Relaxed surfaces of Ta5Ga2Sn (Fmmm)

Miller indices refer to the conventional cell with roughly a = 5.2 Å, b = 14.7 Å, c = 14.9 Å. A slab's termination, or an adsorbate's site, needn't be the most stable one. Unless it was free, the lattice is the bulk crystal's, which may come from another functional.

A (011) slab with CO added as an adsorbate (CGa8OSn4Ta20), relaxed in RPBE with the first 22 atoms held:
34
Lattice="5.2184 0 0 0 10.5055 0 0 0 26.0869" pbc="T T F"
Ta 0 4.56 6.615
Ta 2.609 6.058 6.633
Sn 0 7.483 7.185
Ga 2.609 3.401 7.317
Ta 0 2.561 8.461
Ta 2.609 8.083 8.569
Ga 1.31 0.072 8.844
Ga 3.908 0.072 8.844
Ta 1.316 5.355 9.092
Ta 3.902 5.355 9.092
Ta 2.609 2.403 9.861
Ta 0 8.32 10.025
Sn 0 3.646 11.028
Ga 2.609 6.94 10.962
Ta 0 0.764 11.295
Ta 2.609 9.668 11.262
Ta 2.609 4.585 12.292
Ta 0 6.186 12.325
Sn 2.609 1.702 12.559
Ga 0 8.914 12.625
Ta 2.609 7.535 13.561
Ta 0 2.946 13.726
Ta 1.262 0.014 14.475
Ta 3.905 10.466 14.53
Ga 1.295 5.281 14.709
Ga 3.914 5.273 14.72
Ta 5.192 7.733 15.009
Ta 2.619 2.809 15.132
Ga 0.027 1.938 16.21
Sn 2.574 8.385 16.408
Ta 2.625 0.794 17.119
Ta 0.001 9.851 17.06
C 4.279 0.358 18.56
O 3.391 1.042 19.133

A (011) slab with CO added as an adsorbate (CGa8OSn4Ta20), relaxed in RPBE with the first 22 atoms held:
34
Lattice="5.2184 0 0 0 10.5055 0 0 0 26.0869" pbc="T T F"
Ta 0 4.56 6.615
Ta 2.609 6.058 6.633
Sn 0 7.483 7.185
Ga 2.609 3.401 7.317
Ta 0 2.561 8.461
Ta 2.609 8.083 8.569
Ga 1.31 0.072 8.844
Ga 3.908 0.072 8.844
Ta 1.316 5.355 9.092
Ta 3.902 5.355 9.092
Ta 2.609 2.403 9.861
Ta 0 8.32 10.025
Sn 0 3.646 11.028
Ga 2.609 6.94 10.962
Ta 0 0.764 11.295
Ta 2.609 9.668 11.262
Ta 2.609 4.585 12.292
Ta 0 6.186 12.325
Sn 2.609 1.702 12.559
Ga 0 8.914 12.625
Ta 2.609 7.535 13.561
Ta 0 2.946 13.726
Ta 1.244 0.053 14.542
Ta 3.882 10.453 14.498
Ga 1.291 5.267 14.711
Ga 3.898 5.256 14.717
Ta 5.198 7.701 14.987
Ta 2.568 2.771 15.149
Ga 5.079 2.042 16.187
Sn 2.597 8.391 16.43
Ta 5.213 9.765 16.989
Ta 2.803 0.8 17.263
C 4.629 0.93 18.2
O 0.688 0.619 18.56

A (011) slab with CO added as an adsorbate (CGa8OSn4Ta20), relaxed in RPBE with the first 22 atoms held:
34
Lattice="5.2184 0 0 0 10.5055 0 0 0 26.0869" pbc="T T F"
Ta 0 4.56 6.615
Ta 2.609 6.058 6.633
Sn 0 7.483 7.185
Ga 2.609 3.401 7.317
Ta 0 2.561 8.461
Ta 2.609 8.083 8.569
Ga 1.31 0.072 8.844
Ga 3.908 0.072 8.844
Ta 1.316 5.355 9.092
Ta 3.902 5.355 9.092
Ta 2.609 2.403 9.861
Ta 0 8.32 10.025
Sn 0 3.646 11.028
Ga 2.609 6.94 10.962
Ta 0 0.764 11.295
Ta 2.609 9.668 11.262
Ta 2.609 4.585 12.292
Ta 0 6.186 12.325
Sn 2.609 1.702 12.559
Ga 0 8.914 12.625
Ta 2.609 7.535 13.561
Ta 0 2.946 13.726
Ta 1.293 10.493 14.514
Ta 3.926 10.493 14.514
Ga 1.303 5.268 14.723
Ga 3.915 5.268 14.723
Ta 0 7.716 14.986
Ta 2.609 2.794 15.138
Ga 0 1.955 16.22
Sn 2.609 8.394 16.407
Ta 0 9.884 17.025
Ta 2.609 0.768 17.067
C 0 0.443 18.839
O 0 1.02 19.871
